Relaxed structures from a DFT study of AlI4 adsorbed on Al-terminated γ-TiAl(110)

They can include metastable forms and reference structures, such as a clean host or a free molecule. Learned potentials proposed many of the starting structures, and made any amorphous part.

A slab (Al49I4Ti36), relaxed in rev-vdW-DF2 with the first 48 atoms held:
89
Lattice="12.1905 0 0 -4.0635 11.2331 0 0 0 27.5" pbc="T T F"
Al 0 1.404 6
Al 4.064 1.404 6
Al 8.127 1.404 6
Al 0 4.212 6
Al 4.064 4.212 6
Al 8.127 4.212 6
Al 0 7.021 6
Al 4.064 7.021 6
Al 8.127 7.021 6
Al 0 9.829 6
Al 4.064 9.829 6
Al 8.127 9.829 6
Ti 2.032 0 7.404
Ti 6.095 0 7.404
Ti 10.159 0 7.404
Ti 2.032 2.808 7.404
Ti 6.095 2.808 7.404
Ti 10.159 2.808 7.404
Ti -2.032 5.617 7.404
Ti 2.032 5.617 7.404
Ti 6.095 5.617 7.404
Ti -2.032 8.425 7.404
Ti 2.032 8.425 7.404
Ti 6.095 8.425 7.404
Al 0 1.404 8.808
Al 4.064 1.404 8.808
Al 8.127 1.404 8.808
Al 0 4.212 8.808
Al 4.064 4.212 8.808
Al 8.127 4.212 8.808
Al 0 7.021 8.808
Al 4.064 7.021 8.808
Al 8.127 7.021 8.808
Al 0 9.829 8.808
Al 4.064 9.829 8.808
Al 8.127 9.829 8.808
Ti 2.032 0 10.212
Ti 6.095 0 10.212
Ti 10.159 0 10.212
Ti 2.032 2.808 10.212
Ti 6.095 2.808 10.212
Ti 10.159 2.808 10.212
Ti -2.032 5.617 10.212
Ti 2.032 5.617 10.212
Ti 6.095 5.617 10.212
Ti -2.032 8.425 10.212
Ti 2.032 8.425 10.212
Ti 6.095 8.425 10.212
Al 4.064 1.404 11.587
Al 4.071 4.24 11.602
Al -0.008 6.994 11.612
Al 4.071 7.046 11.611
Al 8.127 7.022 11.628
Al -0.006 9.801 11.601
Al -0.016 1.396 11.685
Al 8.141 1.412 11.682
Al -0.021 4.179 11.651
Al 8.144 4.205 11.666
Al 8.11 9.839 11.666
Al 4.083 9.861 11.652
Ti 6.012 0.009 12.992
Ti 2.121 2.798 12.995
Ti 6.019 2.827 13.005
Ti 2.032 5.621 12.991
Ti 6.073 5.694 13.038
Ti -2.006 8.352 13.038
Ti 2.029 8.415 12.991
Ti -1.949 11.216 13.007
Ti -2.002 5.556 13.122
Ti 6.065 8.487 13.122
Ti 10.16 0.066 13.311
Ti 10.143 2.745 13.312
Al 4.056 4.244 14.334
Al 0.074 7.018 14.324
Al 3.988 7.021 14.322
Al 8.127 7.024 14.307
Al 0.012 9.797 14.335
Al 4.067 1.404 14.368
Al 0.289 4.182 14.356
Al 7.822 4.226 14.382
Al 8.421 9.82 14.372
Al 3.762 9.852 14.366
Al 0.34 1.397 14.494
Al 7.777 1.412 14.501
Al 10.155 1.405 15.846
I 10.129 4.384 16.041
I 6.094 9.668 16.041
I 0.094 1.424 17.479
I 8.016 1.406 17.477

A slab (Al49I4Ti36), relaxed in rev-vdW-DF2 with the first 48 atoms held:
89
Lattice="12.1905 0 0 -4.0635 11.2331 0 0 0 27.5" pbc="T T F"
Al 0 1.404 6
Al 4.064 1.404 6
Al 8.127 1.404 6
Al 0 4.212 6
Al 4.064 4.212 6
Al 8.127 4.212 6
Al 0 7.021 6
Al 4.064 7.021 6
Al 8.127 7.021 6
Al 0 9.829 6
Al 4.064 9.829 6
Al 8.127 9.829 6
Ti 2.032 0 7.404
Ti 6.095 0 7.404
Ti 10.159 0 7.404
Ti 2.032 2.808 7.404
Ti 6.095 2.808 7.404
Ti 10.159 2.808 7.404
Ti -2.032 5.617 7.404
Ti 2.032 5.617 7.404
Ti 6.095 5.617 7.404
Ti -2.032 8.425 7.404
Ti 2.032 8.425 7.404
Ti 6.095 8.425 7.404
Al 0 1.404 8.808
Al 4.064 1.404 8.808
Al 8.127 1.404 8.808
Al 0 4.212 8.808
Al 4.064 4.212 8.808
Al 8.127 4.212 8.808
Al 0 7.021 8.808
Al 4.064 7.021 8.808
Al 8.127 7.021 8.808
Al 0 9.829 8.808
Al 4.064 9.829 8.808
Al 8.127 9.829 8.808
Ti 2.032 0 10.212
Ti 6.095 0 10.212
Ti 10.159 0 10.212
Ti 2.032 2.808 10.212
Ti 6.095 2.808 10.212
Ti 10.159 2.808 10.212
Ti -2.032 5.617 10.212
Ti 2.032 5.617 10.212
Ti 6.095 5.617 10.212
Ti -2.032 8.425 10.212
Ti 2.032 8.425 10.212
Ti 6.095 8.425 10.212
Al 0.001 1.405 11.632
Al 4.071 1.418 11.643
Al 8.121 1.393 11.629
Al -0.005 4.212 11.629
Al 8.128 4.213 11.634
Al -0.006 7.021 11.636
Al 8.131 7.02 11.629
Al 0.001 9.832 11.635
Al 4.058 9.813 11.644
Al 8.13 9.836 11.622
Al 4.071 4.222 11.656
Al 4.064 7.013 11.657
Ti 2.041 0.019 13.037
Ti 10.144 2.796 13.013
Ti 10.142 5.624 13.031
Ti -2.034 8.432 13.029
Ti 6.094 11.217 13.038
Ti 2.02 2.828 13.059
Ti 6.137 2.82 13.074
Ti 1.987 5.622 13.083
Ti 6.159 5.617 13.088
Ti 1.993 8.404 13.083
Ti 6.128 8.412 13.055
Ti 2.024 11.225 13.051
Al 8.148 9.853 14.341
Al -0.016 1.409 14.361
Al 4.069 1.423 14.37
Al 8.131 1.375 14.353
Al -0.051 4.2 14.36
Al 4.079 4.227 14.382
Al 4.074 7.011 14.388
Al -0.02 9.836 14.372
Al 4.067 9.803 14.369
Al 8.186 4.207 14.489
Al -0.079 7.01 14.493
Al 8.164 7.042 14.478
I 8.907 3.76 17.387
I -0.156 6.742 17.447
I 7.918 7.694 17.355
Al 9.678 6.051 18.331
I 9.721 6.053 20.823
